Relaxed surfaces of Ag2SbTaO6 (C2/m)

Miller indices refer to the conventional cell with roughly a = 9.6 Å, b = 8.4 Å, c = 7.1 Å, beta = 95.6°. A slab's termination, or an adsorbate's site, needn't be the most stable one. Unless it was free, the lattice is the bulk crystal's, which may come from another functional.

A (001) slab (8 Ag, 24 O, 4 Sb and 4 Ta atoms), relaxed in r2SCAN:
40
Lattice="6.3469 0 0 -0.8555 6.2889 0 0 0 29.1349" pbc="T T F"
O 1.919 3.707 7.723
Ag 2.417 1.633 7.933
Ag 4.983 1.959 9.208
O -0.552 4.096 9.309
O 1.309 6.262 9.274
Ta 1.487 4.23 9.394
O 3.196 4.484 10.231
O 1.4 2.499 10.297
O 5.935 0.367 10.547
Sb 1.557 0.75 11.035
Sb 4.934 4.657 10.993
O 0.573 5.051 11.445
O 3.317 0.859 11.76
O 5.091 2.909 11.797
Ta 5.023 1.156 12.583
O 4.359 5.398 12.732
O 0.731 1.215 12.769
Ag 1.546 4.212 13.12
O 4.588 1.497 14.296
Ag 5.191 4.429 14.547
Ag 1.81 0.542 14.588
O 2.413 3.474 14.839
Ag 5.455 0.759 16.015
O -0.076 3.755 16.366
O 1.787 5.861 16.403
Ta 1.978 3.815 16.552
O 1.91 2.061 17.338
O 3.684 4.112 17.375
O -0.774 6.208 17.69
Sb 2.067 0.314 18.142
Sb 5.445 4.221 18.1
O 1.066 4.604 18.588
O 5.602 2.471 18.838
O 3.805 0.487 18.904
Ta 5.514 0.74 19.741
O 1.206 0.875 19.826
Ag 2.018 3.012 19.927
O 4.837 4.998 19.861
Ag 4.585 3.337 21.202
O 5.082 1.263 21.412

A (001) slab (8 Ag, 24 O, 4 Sb and 4 Ta atoms), relaxed in r2SCAN with the first 14 atoms held:
40
Lattice="6.3469 0 0 -0.8555 6.2889 0 0 0 28.7517" pbc="T T F"
O 4.627 1.502 12.474
Ag 1.826 0.567 12.744
Ag 5.175 4.403 12.744
O 2.375 3.468 13.015
Ag 5.489 0.749 14.184
O -0.088 3.74 14.567
O 1.773 5.872 14.567
Ta 1.973 3.819 14.739
O 1.909 2.073 15.523
O 3.694 4.118 15.523
O -0.774 6.217 15.891
Sb 2.071 0.34 16.303
Sb 5.434 4.191 16.303
O 1.076 4.603 16.716
O 2.076 0.039 7.534
O 5.732 4.227 7.534
Ta 1.26 4.442 7.912
O 1.384 2.596 8.36
O 3.106 4.568 8.36
O 5.901 0.389 8.835
Sb 1.482 0.896 9.186
Sb 4.803 4.7 9.186
O 0.581 5.034 9.663
O 3.219 0.906 9.998
O 5.028 2.977 9.998
Ta 4.964 1.208 10.718
O 0.702 1.305 10.945
O 4.293 5.418 10.945
Ag 1.505 4.227 11.352
O 3.794 0.422 17.108
O 5.584 2.472 17.108
Ta 5.488 0.75 17.865
O 1.229 0.71 18.061
O 4.953 4.975 18.061
Ag 0.851 4.799 19.238
O 5.155 1.041 19.62
Ag 1.763 2.103 19.556
Ag 3.645 4.259 19.556
O 2.002 3.794 20.718
Ag -0.738 6.186 20.916

A (110) slab (8 Ag, 24 O, 4 Sb and 4 Ta atoms), relaxed in r2SCAN:
40
Lattice="6.3469 0 0 -0.5033 7.131 0 0 0 26.7463" pbc="T T F"
O 2.411 1.988 7.311
O 6.201 0.631 7.757
Ag 5.208 2.488 7.775
Ag 1.527 3.826 7.862
O 4.549 4.426 7.971
Sb 1.841 0.405 8.124
O 3.145 6.791 8.133
O 0.579 5.725 8.194
Ta 4.859 6.104 8.532
O 1.727 0.754 9.994
O 4.906 6.17 10.421
O 2.38 3.211 11.398
Ta 1.851 1.518 11.721
O 6.117 1.668 11.657
Ag 1.465 4.963 11.949
O 3.537 0.667 12.034
Sb 4.797 7.071 12.138
Ag 5.074 3.51 12.208
O 0.424 6.688 12.575
O 4.222 5.384 12.965
O 1.622 1.747 13.782
O 5.419 0.443 14.171
Ag 0.77 3.621 14.538
Sb 1.047 0.06 14.608
O 2.307 6.464 14.712
Ag 4.378 2.168 14.797
Ta 3.993 5.613 15.025
O -0.273 5.463 15.089
O 3.464 3.92 15.348
O 0.938 0.961 16.325
O 4.117 6.377 16.753
Ta 0.984 1.027 18.214
O 2.698 0.34 18.614
O 5.264 1.406 18.552
Sb 4.002 6.726 18.623
O 1.295 2.705 18.775
Ag 4.316 3.305 18.885
Ag 0.636 4.643 18.971
O -0.358 6.5 18.989
O 3.432 5.143 19.436

A (11-1) slab (12 Ag, 36 O, 6 Sb and 6 Ta atoms), relaxed in r2SCAN:
60
Lattice="6.3469 0 0 0.3522 9.2127 0 0 0 29.1284" pbc="T T F"
O 1.358 3.133 7.824
Ag 5.991 4.346 7.994
O 5.083 8.265 8.284
O 3.514 1.526 8.731
O 0.831 0.303 8.804
O 4.431 5.517 8.784
Ag 2.106 5.393 8.879
Sb 5.215 0.726 9.043
Ta 1.817 2.183 9.331
O 5.967 2.381 9.695
O 0.577 6.858 9.795
Ta 4.899 6.95 9.808
O 3.188 7.761 10.151
O 2.369 3.511 10.491
Sb 1.457 8.423 10.578
O 5.724 8.965 10.749
O 1.672 0.979 11.143
Ag 4.974 3.268 11.374
O 4.912 6.273 11.641
Ag 1.413 4.396 12.079
O 1.29 7.76 12.357
Ag 4.544 0.492 12.556
Ag 0.903 1.725 13.163
O 4.188 4.127 13.185
Sb 4.802 5.967 13.54
O 0.418 5.356 13.674
O 3.08 6.647 14.018
O 3.685 1.39 14.215
Ta 1.329 7.406 14.213
O 5.613 7.622 14.236
O 6.074 2.817 14.893
Ta 4.011 3.034 14.915
O 1.655 9.049 14.914
O 2.26 3.792 15.11
O 4.923 5.083 15.455
Sb 0.539 4.472 15.589
O 1.152 6.313 15.943
Ag 4.438 8.714 15.966
Ag 0.444 0.735 16.572
O 4.051 2.68 16.771
Ag 3.927 6.043 17.05
O 0.428 4.166 17.488
Ag 0.366 7.171 17.755
O 3.316 0.247 17.985
O 5.964 1.474 18.379
Sb 3.883 2.016 18.55
O 2.971 6.929 18.638
O 2.152 2.679 18.978
Ta 0.442 3.489 19.32
O 4.763 3.581 19.334
O 5.72 8.059 19.433
Ta 3.524 8.256 19.798
Sb 6.12 0.501 20.085
Ag 3.234 5.046 20.25
O 4.157 0.924 20.324
O 0.909 4.922 20.344
O 1.826 8.914 20.398
O 0.257 2.174 20.844
Ag 5.696 6.093 21.134
O 3.983 7.306 21.304

A (11-2) slab (16 Ag, 48 O, 8 Sb and 8 Ta atoms), relaxed in r2SCAN:
80
Lattice="6.3469 0 0 1.2077 14.0712 0 0 0 28.1525" pbc="T T F"
O 4.424 5.044 7.518
O 5.075 8.09 7.604
O 1.133 9.186 8.488
Ta 4.837 6.39 8.641
O 1.675 12.264 8.644
O 6.874 6.241 8.674
Ag 3.921 3.422 8.798
Sb 5.512 9.482 8.843
O 3.801 10.332 8.794
O 3.125 7.086 9.179
Ag 6.336 13.314 9.363
Ta 2.126 10.781 9.629
Ag 1.328 4.328 9.671
Sb 1.407 7.569 9.81
O 6.254 10.853 9.998
O 5.7 8.058 10.168
O 4.887 5.439 10.367
O 3.575 0.116 10.497
Ag 2.46 13.913 10.64
O 4.141 2.804 10.832
O 1.968 9.058 10.926
O 2.728 11.581 11.192
O 1.314 6.386 11.339
O 0.424 3.72 11.71
O 6.064 0.969 11.905
Sb 4.801 4.327 11.91
Ag 5.325 11.076 11.935
Ta 4.029 1.093 11.978
Ag 4.844 8.06 12.089
O 2.323 1.707 12.612
O 3.091 4.794 12.626
Ta 1.334 5.452 12.997
Ag 1.187 9.063 13.037
Ag 1.794 11.912 13.017
Sb 0.563 2.239 13.143
O 5.632 5.608 13.15
O 4.91 2.778 13.296
O 5.288 13.874 13.393
O 4.553 11.291 13.945
O 4.04 8.31 13.97
O 1.14 3.797 14.208
O 1.652 6.778 14.183
O 0.404 1.214 14.76
O 7.129 12.31 14.856
O 6.408 9.48 15.002
Sb 5.13 12.849 15.01
Ag 3.898 3.176 15.135
Ag 4.505 6.025 15.116
Ta 4.359 9.636 15.155
O 2.601 10.295 15.526
O 3.369 13.381 15.541
Ag 0.848 7.028 16.064
O 4.767 0.048 16.248
Ag 0.367 4.012 16.217
Sb 7.238 10.761 16.242
Ta 1.663 13.995 16.174
O 5.269 11.369 16.442
O 4.379 8.702 16.814
O 2.965 3.507 16.961
O 3.724 6.03 17.227
O 1.552 12.284 17.32
Ag 3.233 1.175 17.513
O 0.91 0.901 17.655
O 7.152 9.649 17.785
O 6.34 7.03 17.984
O 5.785 4.235 18.155
Sb 4.285 7.519 18.342
Ta 3.566 4.307 18.524
Ag 4.364 10.76 18.482
Ag 5.703 1.774 18.789
O 2.567 8.002 18.974
Sb 6.528 5.606 19.31
O 1.892 4.756 19.359
Ag 1.772 11.666 19.354
O 4.017 2.824 19.509
Ta 0.855 8.698 19.511
O 5.165 8.847 19.479
O 4.56 5.902 19.665
O 0.618 6.998 20.549
O 1.268 10.044 20.635
